Relaxed surfaces of Y27Ge53 (C2)

Miller indices refer to the conventional cell with roughly a = 6.9 Å, b = 11.9 Å, c = 43.1 Å, beta = 96.1°. A slab's termination, or an adsorbate's site, needn't be the most stable one. Unless it was free, the lattice is the bulk crystal's, which may come from another functional.

A (131) slab (159 Ge and 81 Y atoms), relaxed in r2SCAN with the first 125 atoms held:
240
Lattice="11.9212 0 0 1.9721 43.1223 0 0 0 28.7515" pbc="T T F"
Ge 11.891 2.675 11.822
Ge 7.928 2.753 11.845
Ge 1.971 15.37 11.754
Ge 9.921 41.592 11.876
Y 4.05 17.453 12.099
Y 11.81 17.453 12.121
Y 3.969 35.292 12.074
Y 7.934 35.295 12.078
Y 11.912 35.292 12.085
Ge 6.359 6.942 12.203
Ge 9.514 6.937 12.161
Ge 9.943 11.183 12.312
Y 7.945 17.475 12.269
Ge 5.951 24.895 12.322
Ge 9.922 24.89 12.321
Ge 1.977 25.241 12.275
Ge 1.96 37.461 12.459
Y 3.968 31.139 12.617
Y 7.92 31.143 12.642
Ge 2.389 41.696 12.636
Ge 5.587 41.748 12.568
Ge 5.509 2.802 12.714
Y 3.967 13.354 12.734
Y 7.916 13.353 12.708
Y 11.922 13.352 12.702
Ge 1.975 22.248 12.674
Y 11.926 31.147 12.651
Ge 2.328 2.745 12.764
Ge 1.96 7.04 12.868
Ge 5.95 19.601 13.033
Ge 9.924 19.606 13.03
Ge 9.943 33.311 13.036
Ge 1.977 19.255 13.079
Y 7.95 27.023 13.082
Y 4.052 27.044 13.25
Y 11.812 27.04 13.232
Ge 6.354 37.545 13.152
Ge 9.534 37.558 13.183
Y 3.966 9.205 13.274
Y 7.927 9.203 13.273
Y 11.91 9.2 13.269
Ge 9.939 2.899 13.452
Ge 7.959 41.746 13.53
Ge 11.909 41.816 13.494
Ge 5.948 15.531 13.582
Ge 9.918 15.451 13.589
Ge 1.967 29.125 13.601
Ge 2.364 33.407 13.739
Ge 5.537 33.399 13.707
Y 3.959 5.048 13.819
Y 11.909 5.063 13.803
Y 7.924 5.056 13.866
Ge 3.895 20.678 14.002
Ge 11.98 20.678 14.005
Ge 1.972 11.427 14.128
Ge 5.948 11.412 14.132
Ge 7.937 20.691 14.122
Ge 3.959 37.67 14.071
Ge 11.915 37.662 14.066
Y 7.891 0.904 14.291
Ge 6.353 29.218 14.282
Ge 9.538 29.215 14.283
Y 4.008 0.925 14.447
Y 11.925 0.918 14.395
Ge 3.566 15.736 14.468
Ge 12.298 15.74 14.487
Ge 1.972 24.259 14.64
Ge 7.935 33.526 14.628
Ge 11.91 33.542 14.629
Ge 5.937 7.291 14.685
Ge 9.92 7.283 14.682
Ge 6.016 24.278 14.758
Ge 9.854 24.276 14.759
Y 1.953 39.886 14.922
Y 5.94 39.904 14.924
Y 9.96 39.903 14.94
Ge 8.326 11.55 15.018
Ge 11.497 11.553 15.053
Ge 5.927 3.133 15.231
Ge 7.929 15.828 15.163
Ge 11.912 29.424 15.184
Ge 3.963 29.502 15.168
Ge 1.965 3.211 15.254
Ge 3.958 42.049 15.285
Y 5.847 17.911 15.53
Y 10.007 17.911 15.508
Y 5.949 35.749 15.494
Y 1.971 35.753 15.487
Y 9.927 35.75 15.483
Ge 0.396 7.4 15.612
Ge 3.55 7.395 15.57
Ge 3.98 11.641 15.721
Y 1.981 17.932 15.678
Ge 3.959 25.348 15.73
Ge 11.909 25.353 15.731
Ge 7.935 25.699 15.684
Ge 7.917 37.918 15.868
Y 9.926 31.597 16.026
Ge 8.347 42.154 16.045
Ge 11.544 42.206 15.977
Ge 11.467 3.26 16.123
Y 1.952 13.811 16.117
Y 5.959 13.81 16.111
Y 9.924 13.811 16.143
Ge 7.933 22.705 16.083
Y 1.957 31.601 16.051
Y 5.962 31.604 16.06
Ge 8.285 3.203 16.173
Ge 7.918 7.498 16.277
Ge 3.961 20.063 16.439
Ge 11.908 20.059 16.442
Ge 3.98 33.769 16.445
Ge 7.934 19.713 16.488
Y 1.987 27.48 16.491
Y 5.848 27.498 16.641
Ge 3.571 38.016 16.592
Ge 12.312 38.003 16.561
Y 1.964 9.66 16.682
Y 5.946 9.658 16.678
Y 9.923 9.663 16.683
Y 10.01 27.501 16.659
Ge 3.975 3.357 16.861
Ge 1.995 42.204 16.939
Ge 5.945 42.274 16.903
Ge 7.925 29.582 17.01
Ge 4.003 14.825 7.743
Ge 11.854 14.856 7.74
Ge 7.864 10.615 8.277
Ge 12.046 10.601 8.264
Y 1.987 16.816 8.848
Y 5.82 16.948 8.774
Y 10.042 16.979 8.77
Ge 11.785 6.441 8.851
Ge 4.021 6.48 8.87
Ge 7.966 14.878 8.884
Y 5.923 12.844 9.197
Y 9.986 12.755 9.167
Y 1.93 12.913 9.154
Ge 7.868 2.267 9.445
Ge 11.967 2.344 9.411
Ge 7.926 18.831 9.417
Ge 3.915 18.986 9.442
Ge 11.957 18.98 9.455
Ge 3.898 10.737 9.579
Y 1.917 8.563 9.748
Y 9.968 8.802 9.685
Ge 7.924 21.527 9.725
Y 5.963 8.698 9.763
Ge 8.008 6.628 9.949
Ge 6.041 41.357 10.149
Ge 3.949 14.881 10.193
Ge 11.907 14.916 10.178
Ge 13.739 41.267 10.219
Y 9.94 4.468 10.312
Y 5.959 4.582 10.299
Y 1.922 4.668 10.304
Ge 3.905 2.495 10.526
Ge 9.92 19.958 10.547
Ge 1.975 20.028 10.635
Ge 5.94 19.957 10.554
Ge 7.985 10.943 10.685
Ge 11.899 10.906 10.67
Ge 5.866 37.184 10.737
Ge 10.03 37.193 10.736
Y 1.894 0.354 10.785
Y 5.943 0.436 10.938
Y 9.982 0.513 10.904
Ge 6.303 15.297 11.079
Ge 9.566 15.273 11.06
Ge 3.97 6.784 11.292
Ge 11.864 6.815 11.26
Ge 1.845 33.078 11.299
Ge 6.036 33.077 11.305
Ge 3.849 23.836 11.371
Ge 12.025 23.829 11.372
Y 7.897 39.374 11.412
Y 4.023 39.462 11.432
Y 11.863 39.41 11.549
Ge 2.259 11.094 11.61
Ge 5.675 11.1 11.648
Ge 10.041 29.008 11.839
Ge 7.937 23.381 11.891
Ge 5.86 28.965 11.854
Ge 4.067 15.933 16.913
Ge 11.819 15.984 16.911
Ge 1.973 21.47 16.921
Ge 8.17 33.854 17.111
Ge 11.685 33.858 17.089
Y 5.933 5.525 17.202
Y 9.962 5.492 17.349
Y 1.951 5.587 17.359
Ge 6.064 21.138 17.387
Ge 9.805 21.128 17.391
Ge 7.808 11.878 17.458
Ge 11.995 11.877 17.457
Ge 5.916 38.165 17.489
Ge 9.918 38.208 17.46
Ge 3.652 29.705 17.673
Ge 12.213 29.69 17.661
Y 1.924 1.312 17.8
Y 6.008 1.444 17.835
Y 9.965 1.439 17.958
Ge 4.084 7.743 18.012
Ge 11.818 7.77 18.018
Ge 2.041 34.035 18.086
Ge 5.924 34.062 18.093
Ge 7.937 25.015 18.157
Ge 9.895 42.451 18.234
Ge 11.901 25.092 18.254
Ge 3.958 25.151 18.251
Y 11.895 40.366 18.426
Y 4.04 40.494 18.45
Y 7.876 40.307 18.483
Ge 12.026 3.599 18.552
Ge 7.825 3.692 18.592
Ge 5.962 30.041 18.605
Ge 9.89 30.059 18.596
Ge 2.056 38.356 18.807
Ge 9.876 34.213 19.016
Y 11.934 36.284 18.998
Y 7.879 36.396 18.997
Y 4.012 36.173 19.075
Ge 6.001 26.098 19.293
Ge 9.875 26.1 19.298
Ge 1.962 26.157 19.291
Ge 13.853 42.612 19.331
Ge 6.038 42.72 19.3
Y 7.888 32.073 19.605
Y 11.892 32.144 19.564
Y 4.025 32.24 19.601
Ge 2.007 30.107 19.775
Ge 9.979 38.449 19.893
Ge 5.836 38.49 19.907
Y 4.053 28.04 20.005
Y 11.806 28.062 20.009
Y 7.945 28.192 19.985
Ge 1.885 34.357 20.492
Ge 6.088 34.368 20.497
Ge 5.878 30.166 21.037
Ge 9.994 30.204 21.036

A (130) slab (159 Ge and 81 Y atoms), relaxed in r2SCAN with the first 94 atoms held:
240
Lattice="11.9212 0 0 -3.9855 42.8005 0 0 0 26.4935" pbc="T T F"
Ge -0.418 10.55 11.335
Ge 8.332 10.55 11.3
Ge 1.973 28.182 11.286
Ge 2.395 40.79 11.326
Ge 5.593 40.847 11.262
Ge 3.556 6.364 11.519
Ge -2.381 36.622 11.541
Ge 6.36 36.611 11.51
Ge 0.401 6.366 11.561
Ge 11.473 2.198 11.741
Ge 5.543 32.434 11.733
Ge 8.291 2.137 11.786
Ge 7.935 14.803 11.785
Ge 2.37 32.439 11.765
Ge 1.978 23.249 11.935
Ge 3.985 10.584 12.008
Ge -2.377 28.217 11.974
Ge 6.359 28.22 11.973
Ge -2.062 23.256 12.055
Ge 6.022 23.258 12.054
Ge 7.924 6.41 12.231
Ge -0.007 40.841 12.191
Ge 7.965 40.768 12.221
Y 5.853 16.85 12.316
Y 10.013 16.851 12.294
Ge 0 36.654 12.43
Ge 3.965 36.662 12.436
Ge 3.981 2.236 12.484
Y 1.987 16.859 12.466
Y 1.958 12.716 12.575
Y 5.964 12.715 12.569
Y 9.93 12.714 12.601
Ge -0.006 32.503 12.663
Ge 7.941 32.487 12.661
Y 1.97 8.534 12.808
Y 5.952 8.531 12.803
Y 9.929 8.536 12.809
Ge -0.004 28.353 12.888
Ge 3.969 28.433 12.878
Y 9.923 4.348 13.021
Y 5.952 4.365 13.007
Y 1.966 4.353 13.068
Ge 3.965 24.247 13.108
Ge -0.007 24.252 13.109
Ge 7.941 24.601 13.09
Y 1.933 0.18 13.162
Ge 7.939 21.585 13.25
Y 5.967 0.186 13.267
Y 9.971 0.188 13.319
Ge 7.94 18.57 13.415
Ge -0.007 18.919 13.396
Ge 3.967 18.923 13.394
Y -1.956 38.819 13.48
Y 1.959 38.804 13.46
Y 5.946 38.821 13.464
Ge 3.96 14.737 13.62
Ge -0.009 14.817 13.62
Y -1.988 34.636 13.69
Y 1.977 34.639 13.695
Y 5.955 34.634 13.701
Ge -0.01 10.668 13.84
Ge 7.935 10.683 13.837
Y -1.989 30.453 13.901
Y 1.963 30.454 13.926
Y 5.968 30.458 13.935
Y 1.993 26.312 14.037
Ge 3.963 40.931 13.995
Ge -0.021 6.515 14.063
Ge 3.963 6.508 14.059
Y -1.906 26.32 14.206
Y 5.854 26.318 14.188
Ge 7.923 36.767 14.247
Ge -0.03 2.327 14.276
Ge 7.928 2.403 14.306
Ge 9.858 19.915 14.448
Ge 6.34 14.953 14.538
Ge 9.53 14.951 14.519
Ge 6.022 19.914 14.452
Ge 3.986 32.584 14.492
Ge 1.979 19.918 14.569
Ge 2.368 10.735 14.734
Ge 7.931 28.366 14.721
Ge -0.371 41.032 14.697
Ge 5.539 10.734 14.769
Ge -3.568 40.974 14.761
Ge 0.397 36.796 14.945
Ge 9.514 6.549 14.953
Ge 6.359 6.55 14.996
Ge 3.576 36.806 14.976
Ge 2.328 2.322 15.22
Ge 5.509 2.383 15.176
Ge 1.971 14.987 15.22
Ge -0.42 32.618 15.168
Ge 8.327 32.624 15.2
Ge 9.996 14.541 7.727
Ge 5.861 14.556 7.728
Ge 1.916 10.348 7.974
Ge 6.068 10.312 7.954
Ge 5.818 6.14 8.182
Ge 9.983 6.147 8.208
Ge 1.914 1.918 8.429
Ge 6.013 2.002 8.413
Ge 0.121 23.179 8.536
Ge 3.854 23.234 8.534
Ge 6.051 40.651 8.82
Y 7.947 16.448 8.937
Y -0.118 16.59 8.936
Y 4.065 16.616 8.937
Ge 1.822 40.549 8.883
Y -0.043 12.448 9.044
Y 4.028 12.359 9.03
Y 7.899 12.533 8.986
Ge 2.008 14.511 9.033
Ge 9.849 10.336 9.062
Ge 7.931 22.698 9.139
Ge -1.876 36.459 9.074
Ge 5.865 36.468 9.067
Y 4.008 8.43 9.236
Ge 2.059 6.23 9.282
Y 7.885 8.182 9.252
Y 0.001 8.315 9.284
Ge 1.846 32.317 9.301
Ge 6.033 32.296 9.29
Ge 9.875 2.061 9.527
Y 3.983 4.037 9.485
Y 0.013 4.158 9.48
Y 7.887 4.248 9.484
Ge 1.972 24.602 9.5
Ge -1.873 28.242 9.517
Ge 5.87 28.161 9.529
Y 3.876 42.708 9.616
Ge -1.986 24.059 9.661
Ge 5.957 24.108 9.661
Y 4.033 0.054 9.757
Ge 1.966 18.407 9.784
Ge 6.01 18.508 9.787
Ge 9.872 18.503 9.781
Ge 2.006 21.86 9.829
Y 7.926 42.776 9.78
Y 7.906 38.58 9.926
Y 4.024 38.663 9.947
Y -0.046 38.593 10.071
Ge 5.974 14.484 10.156
Ge 9.889 14.45 10.163
Y 3.994 34.406 10.153
Y 7.902 34.474 10.164
Y -0.007 34.452 10.294
Ge 5.989 10.447 10.385
Ge 1.975 10.452 10.411
Y 7.9 30.237 10.408
Y 3.983 30.309 10.399
Y 7.979 26.101 10.451
Y 0.013 30.299 10.538
Ge 5.907 6.302 10.611
Ge 9.933 6.296 10.638
Y -0.181 26.11 10.709
Y 4.102 26.103 10.742
Ge -1.988 40.759 10.651
Ge 5.961 2.14 10.843
Ge 1.965 2.174 10.862
Ge -0.021 19.425 10.899
Ge 3.964 19.387 10.895
Ge 1.993 36.57 10.885
Ge 7.942 19.531 11.001
Ge 3.676 14.748 11.12
Ge 0.281 14.763 11.136
Ge -2.004 32.42 11.119
Ge 9.912 10.746 15.383
Ge 0.294 28.41 15.373
Ge 3.668 28.427 15.386
Ge 7.944 23.642 15.505
Ge 1.989 6.583 15.597
Ge -0.017 23.748 15.607
Ge 3.965 23.79 15.609
Ge 1.982 41.038 15.637
Ge 5.971 41.018 15.638
Ge 9.9 2.424 15.835
Y -0.186 17.059 15.794
Y 4.1 17.066 15.761
Ge -1.997 36.894 15.86
Ge 5.921 36.887 15.883
Y 0.009 12.867 15.965
Y 3.979 12.862 16.101
Y 7.895 12.931 16.092
Y 7.974 17.067 16.054
Ge 1.975 32.715 16.09
Ge 5.987 32.729 16.116
Y -0.006 8.713 16.202
Y 7.896 8.694 16.341
Y 3.988 8.757 16.338
Ge -2.027 28.72 16.338
Ge 5.971 28.683 16.346
Y -0.032 4.558 16.416
Y 4.001 4.503 16.579
Y 7.909 4.605 16.598
Y 7.889 0.313 16.698
Y 0.036 0.447 16.73
Ge 1.996 21.302 16.677
Ge -2.045 24.671 16.723
Ge 6.011 24.665 16.718
Ge 1.969 24.766 16.722
Ge 5.953 19.061 16.843
Ge 9.931 19.11 16.841
Y 3.998 0.432 16.868
Ge 10.041 14.925 16.979
Ge 5.862 15.005 16.982
Ge 1.968 18.563 17.006
Y -0.014 39.011 16.984
Y 4.037 39.144 17.014
Ge -2.029 41.105 16.971
Y 7.874 38.938 17.051
Ge 1.845 10.849 17.199
Ge 6.028 10.871 17.211
Y 0.007 34.864 17.218
Y 7.887 34.99 17.246
Ge 2.065 36.966 17.213
Y 4.009 34.745 17.257
Ge 5.854 6.702 17.433
Ge 10.056 6.699 17.415
Ge 7.927 20.467 17.373
Ge -2.067 32.838 17.428
Ge 2.014 28.66 17.497
Y 7.9 30.639 17.511
Y -0.038 30.722 17.458
Y 4.027 30.815 17.473
Ge 6.062 2.524 17.627
Y -0.115 26.585 17.571
Y 4.067 26.559 17.57
Y 7.951 26.724 17.564
Ge 1.85 2.622 17.668
Ge 3.849 19.933 17.971
Ge 0.115 19.983 17.971
Ge 1.936 41.164 18.063
Ge 6.047 41.287 18.061
Ge -1.94 37.014 18.294
Ge 5.818 37.006 18.316
Ge 1.915 32.833 18.526
Ge 6.067 32.857 18.549
Ge -1.925 28.635 18.774
Ge 5.871 28.619 18.775

A (11-1) slab (106 Ge and 54 Y atoms), relaxed in r2SCAN with the first 60 atoms held:
160
Lattice="6.8793 0 0 1.1426 42.7844 0 0 0 27.1292" pbc="T T F"
Ge 1.373 14.732 11.413
Ge 5.735 24.106 11.441
Y 1.106 26.116 11.432
Ge 3.402 23.166 11.467
Ge 5.737 28.209 11.628
Y 1.136 30.248 11.735
Ge 5.735 32.36 11.82
Ge 3.184 40.716 11.765
Y 1.145 34.435 11.916
Ge 3.222 28.104 12.014
Ge 5.735 36.514 12.001
Y 1.124 38.602 12.109
Ge 5.722 40.704 12.186
Y 0.017 0 12.318
Ge 2.293 2.155 12.439
Ge 3.228 36.51 12.422
Y 6.865 4.183 12.489
Ge 4.101 6.257 12.589
Y 6.876 8.349 12.699
Ge 4.84 2.067 12.826
Ge 2.288 10.44 12.798
Y 6.882 12.536 12.879
Ge 4.124 14.661 12.985
Y 6.77 16.672 13.1
Ge 4.83 10.422 13.186
Ge 2.293 18.33 13.163
Ge 4.506 19.616 13.219
Ge 2.29 21.346 13.301
Ge 6.958 23.08 13.383
Ge 2.293 24.363 13.441
Y 4.693 26.018 13.525
Ge 7.343 28.033 13.604
Y 4.58 30.158 13.687
Ge 2.291 32.252 13.802
Y 4.588 34.342 13.892
Ge 7.338 36.429 13.982
Y 4.623 38.526 14.082
Ge 1.391 6.182 14.201
Ge 6.629 32.231 14.195
Ge 2.314 40.537 14.178
Y 4.492 42.695 14.242
Ge 0.632 1.997 14.394
Y 3.444 4.074 14.532
Ge 6.663 40.651 14.544
Ge 5.726 6.172 14.588
Ge 1.371 14.588 14.594
Y 3.429 8.259 14.693
Ge 0.68 10.349 14.803
Y 3.415 12.443 14.885
Ge 5.725 14.404 14.972
Ge 1.186 19.526 15.138
Y 3.497 16.579 15.16
Ge 5.73 18.592 15.162
Ge 3.2 27.958 15.2
Ge 3.396 22.988 15.299
Ge 5.729 23.917 15.41
Y 1.08 25.921 15.588
Ge 5.73 28.106 15.598
Ge 3.182 36.364 15.573
Y 1.164 30.068 15.697
Ge 3.541 28.384 7.547
Ge 5.991 32.573 7.512
Ge 3.499 32.505 7.773
Y 1.406 30.496 7.942
Ge 3.425 36.724 7.857
Ge 5.804 40.857 8.045
Y 1.401 34.565 8.137
Ge 4.707 2.291 8.278
Y 1.308 38.851 8.284
Y 6.801 0.169 8.435
Ge 4.618 6.426 8.387
Ge 2.118 6.473 8.453
Ge 4.703 10.63 8.646
Y 6.817 4.415 8.735
Ge 3.299 40.953 8.694
Ge 4.609 14.895 8.772
Y 6.783 8.471 8.89
Ge 2.127 14.669 8.918
Ge 4.672 18.618 8.875
Ge 2.265 18.675 8.936
Y 6.777 12.751 9.087
Y 6.922 16.823 9.236
Ge 6.874 24.283 9.192
Ge 6.834 28.247 9.333
Ge 2.39 24.233 9.379
Y 4.611 26.198 9.457
Ge 2.395 28.23 9.626
Y 4.774 30.383 9.642
Y 4.713 34.562 9.748
Ge 6.818 36.628 9.696
Ge 7.057 32.438 9.779
Ge 1.354 2.164 10.036
Y 4.658 38.702 10.001
Ge 2.395 36.688 10.073
Ge 2.673 32.424 10.226
Ge 7.15 40.803 10.203
Y 3.582 0.142 10.298
Y 3.45 4.243 10.405
Ge 1.314 10.553 10.411
Ge 5.761 2.215 10.477
Y 3.447 8.492 10.61
Ge 5.681 6.365 10.665
Y 3.46 12.575 10.84
Ge 1.354 6.346 10.9
Ge 5.727 10.514 10.854
Ge 5.704 14.66 11.029
Y 3.437 16.763 11.016
Ge 1.266 19.394 11.116
Ge 5.717 18.747 11.182
Ge 3.634 32.167 15.837
Ge 5.734 36.339 15.944
Y 1.179 34.212 15.951
Ge 4.812 1.862 16.095
Y 1.17 38.449 16.154
Ge 3.707 40.524 16.223
Ge 2.264 1.897 16.34
Y 1.231 42.554 16.389
Ge 2.282 6.08 16.539
Ge 4.77 10.276 16.5
Y 6.895 4.023 16.579
Ge 2.234 10.243 16.731
Y 6.879 8.12 16.795
Ge 2.281 14.37 16.923
Ge 4.749 6.05 16.977
Y 6.864 12.378 17.008
Y 6.883 16.511 17.063
Ge 2.126 18.575 17.176
Ge 4.738 14.487 17.379
Ge 4.604 19.041 17.362
Ge 2.444 23.685 17.438
Y 4.601 25.795 17.39
Ge 6.712 32.084 17.407
Y 4.574 29.995 17.535
Ge 6.812 23.198 17.572
Y 4.583 34.191 17.715
Ge 2.44 27.967 17.758
Ge 6.685 40.426 17.787
Ge 6.8 27.841 17.87
Y 4.569 38.295 17.929
Ge 2.281 32.033 18.001
Ge 2.41 36.199 18.043
Y 4.615 42.535 18.141
Ge 6.823 36.24 18.217
Y 3.34 3.832 18.303
Ge 2.334 40.39 18.364
Ge 5.587 1.901 18.541
Y 3.336 8.134 18.498
Ge 5.715 21.033 18.503
Ge 1.195 1.721 18.613
Ge 1.258 5.969 18.746
Y 3.33 12.209 18.68
Ge 5.537 10.162 18.947
Y 3.212 16.548 18.898
Ge 1.163 10.16 19.002
Ge 1.18 14.372 19.092
Y 1.202 25.545 19.166
Ge 0.743 19.352 19.35
Ge 5.644 17.825 19.388
Ge 3.845 22.633 19.511
Ge 5.707 24.28 19.651

A (11-1) slab (159 Ge and 81 Y atoms), relaxed in r2SCAN with the first 58 atoms held:
240
Lattice="6.8793 0 0 1.1426 42.7844 0 0 0 33.0835" pbc="T T F"
Ge 0.632 1.997 14.394
Y 3.444 4.074 14.532
Ge 6.663 40.651 14.544
Ge 5.726 6.172 14.588
Ge 1.371 14.588 14.594
Y 3.429 8.259 14.693
Ge 0.68 10.349 14.803
Y 3.415 12.443 14.885
Ge 5.725 14.404 14.972
Ge 1.186 19.526 15.138
Y 3.497 16.579 15.16
Ge 5.73 18.592 15.162
Ge 3.2 27.958 15.2
Ge 3.396 22.988 15.299
Ge 5.729 23.917 15.41
Y 1.08 25.921 15.588
Ge 5.73 28.106 15.598
Ge 3.182 36.364 15.573
Y 1.164 30.068 15.697
Ge 3.897 32.16 15.809
Y 1.148 34.247 15.889
Ge 4.777 1.859 16.017
Ge 5.727 36.338 15.981
Y 1.135 38.436 16.076
Ge 3.924 40.514 16.191
Y 1.208 42.599 16.318
Ge 2.263 1.898 16.381
Ge 4.795 10.279 16.357
Y 6.866 3.982 16.471
Ge 2.278 6.087 16.581
Y 6.878 8.17 16.673
Ge 2.288 10.241 16.768
Y 6.887 12.348 16.879
Ge 4.796 6.062 16.979
Ge 2.289 14.392 16.962
Y 6.917 16.497 16.957
Ge 2.29 18.495 17.149
Ge 4.622 19.426 17.259
Ge 4.808 14.457 17.367
Ge 6.837 22.891 17.421
Ge 2.29 23.83 17.395
Y 4.54 25.84 17.386
Ge 6.662 32.087 17.363
Ge 2.293 27.934 17.583
Y 4.57 29.973 17.689
Ge 6.619 40.44 17.72
Ge 2.29 32.084 17.774
Y 4.579 34.16 17.871
Ge 6.657 27.829 17.968
Ge 2.29 36.239 17.955
Y 4.559 38.327 18.063
Ge 2.277 40.428 18.14
Y 4.594 42.509 18.272
Ge 5.728 1.879 18.393
Y 3.42 3.908 18.443
Ge 6.662 36.234 18.376
Ge 0.656 5.981 18.543
Y 3.431 8.074 18.653
Ge 3.453 28.499 7.557
Ge 5.934 32.622 7.567
Ge 3.424 32.544 7.712
Ge 3.367 36.755 7.914
Y 1.321 30.553 7.959
Ge 5.836 40.784 7.993
Ge 3.33 41.019 8.135
Y 1.328 34.56 8.155
Ge 4.717 2.261 8.301
Ge 4.618 6.424 8.398
Y 1.3 38.887 8.362
Y 6.808 0.124 8.499
Ge 2.113 6.456 8.477
Y 6.794 4.411 8.737
Ge 4.695 10.612 8.666
Ge 4.606 14.873 8.754
Y 6.775 8.443 8.903
Ge 2.128 14.646 8.851
Ge 2.251 18.629 8.942
Ge 4.657 18.57 8.869
Y 6.773 12.733 9.09
Ge 6.806 24.461 9.101
Y 6.909 16.786 9.221
Ge 2.33 24.501 9.17
Ge 6.814 28.299 9.343
Y 4.573 26.341 9.452
Y 4.709 30.417 9.617
Ge 2.359 28.304 9.672
Y 4.673 34.591 9.735
Ge 6.802 36.662 9.714
Ge 6.952 32.471 9.862
Ge 1.337 2.188 10.006
Y 4.602 38.689 9.975
Ge 2.357 36.616 10.137
Y 3.508 0.14 10.23
Ge 2.621 32.455 10.164
Ge 6.883 40.82 10.274
Y 3.453 4.218 10.399
Ge 1.323 10.533 10.373
Ge 5.765 2.181 10.506
Y 3.441 8.478 10.596
Ge 2.562 40.78 10.575
Ge 5.657 6.345 10.687
Y 3.454 12.552 10.824
Ge 1.34 6.331 10.911
Ge 5.744 10.502 10.868
Ge 5.664 14.638 11.022
Y 3.406 16.734 11.037
Ge 1.262 19.378 11.117
Ge 5.717 18.701 11.166
Ge 1.314 14.666 11.3
Ge 3.317 23.566 11.265
Ge 5.738 24.198 11.344
Y 1.138 26.15 11.469
Ge 5.706 28.277 11.608
Y 1.094 30.356 11.764
Ge 5.374 32.385 11.815
Y 1.088 34.405 11.929
Ge 5.674 36.522 11.981
Ge 3.21 28.201 12.07
Y 1.063 38.672 12.145
Ge 5.305 40.687 12.202
Ge 2.307 2.068 12.375
Y 1.151 42.718 12.374
Y 6.895 4.192 12.523
Ge 3.157 36.526 12.509
Ge 3.987 6.254 12.565
Y 6.894 8.331 12.722
Ge 4.834 2.065 12.842
Ge 2.308 10.426 12.751
Y 6.883 12.522 12.912
Ge 4.082 14.617 12.974
Y 6.767 16.644 13.114
Ge 4.816 10.41 13.211
Ge 2.281 18.322 13.187
Ge 4.513 19.568 13.18
Ge 2.28 21.333 13.282
Ge 6.925 23.161 13.312
Ge 2.297 24.357 13.453
Y 4.68 26.033 13.501
Ge 7.308 28.065 13.577
Ge 2.472 32.288 13.595
Y 4.641 30.185 13.749
Y 4.643 34.369 13.93
Ge 6.821 32.257 14.01
Ge 7.307 36.443 13.963
Y 4.626 38.503 14.124
Ge 2.355 40.572 14.071
Ge 1.382 6.179 14.244
Y 4.5 42.71 14.266
Ge 1.373 1.778 18.762
Ge 5.657 10.171 18.799
Y 3.414 12.264 18.847
Ge 0.708 14.396 18.969
Ge 1.331 10.153 19.077
Y 3.3 16.38 19.054
Ge 5.682 18.033 19.077
Ge 1.015 19.294 19.161
Ge 5.716 21.062 19.209
Ge 3.578 22.829 19.299
Ge 5.775 24.123 19.349
Y 1.279 25.776 19.462
Ge 3.935 27.818 19.604
Y 1.182 29.921 19.637
Ge 5.447 31.97 19.757
Y 1.172 34.01 19.797
Ge 3.899 36.146 19.996
Y 1.165 38.305 19.98
Ge 4.809 5.914 20.139
Ge 5.404 40.294 20.136
Y 7.882 42.363 20.165
Ge 4.038 1.705 20.4
Y 6.893 3.799 20.449
Ge 2.298 5.886 20.604
Y 6.873 8 20.633
Ge 4.745 14.325 20.559
Ge 3.901 10.067 20.818
Y 6.827 12.152 20.825
Ge 2.252 14.097 21.022
Ge 4.52 19.26 21.003
Y 6.854 16.34 21.085
Ge 2.229 18.257 21.085
Ge 6.923 22.699 21.13
Ge 2.357 23.661 21.294
Ge 6.716 27.708 21.297
Y 4.618 25.624 21.513
Ge 2.53 31.91 21.475
Ge 2.361 27.754 21.575
Ge 6.692 36.069 21.61
Ge 6.899 31.889 21.765
Ge 2.525 40.239 21.802
Y 4.637 29.78 21.86
Ge 2.333 36.055 21.93
Ge 1.373 1.599 21.987
Y 4.62 33.963 22.014
Ge 6.888 40.223 22.13
Y 4.605 38.133 22.194
Ge 5.707 1.596 22.286
Y 4.626 42.283 22.43
Y 3.467 3.736 22.531
Ge 5.748 5.808 22.481
Ge 1.278 9.999 22.466
Ge 5.599 9.978 22.671
Y 3.415 7.834 22.769
Ge 5.706 14.113 22.875
Ge 1.327 5.762 23.003
Y 3.379 12.106 23.007
Y 3.392 16.258 23.031
Ge 5.485 18.345 23.072
Ge 1.08 18.806 23.258
Ge 5.946 23.391 23.267
Y 1.227 25.484 23.328
Ge 1.272 14.234 23.41
Ge 3.442 22.896 23.438
Y 1.218 29.717 23.463
Y 1.173 33.903 23.663
Ge 5.963 27.656 23.811
Y 1.145 38.047 23.847
Ge 3.432 27.561 23.868
Ge 3.329 31.817 23.916
Ge 5.838 31.796 24.032
Y 1.192 42.223 24.002
Ge 5.902 35.949 24.076
Y 6.782 3.535 24.248
Ge 3.392 35.98 24.204
Ge 3.299 40.095 24.256
Ge 2.142 1.558 24.443
Y 6.748 7.869 24.44
Ge 2.233 20.789 24.401
Ge 5.815 40.134 24.404
Ge 4.654 1.441 24.572
Y 6.721 11.935 24.627
Ge 4.682 5.675 24.673
Y 6.581 16.325 24.832
Ge 2.06 9.894 24.901
Ge 4.572 9.875 24.966
Ge 4.568 14.12 25.033
Y 4.741 25.172 25.106
Ge 2.112 17.643 25.305
Ge 4.151 19.087 25.258
Ge 7.255 22.435 25.408
Ge 2.349 23.942 25.552
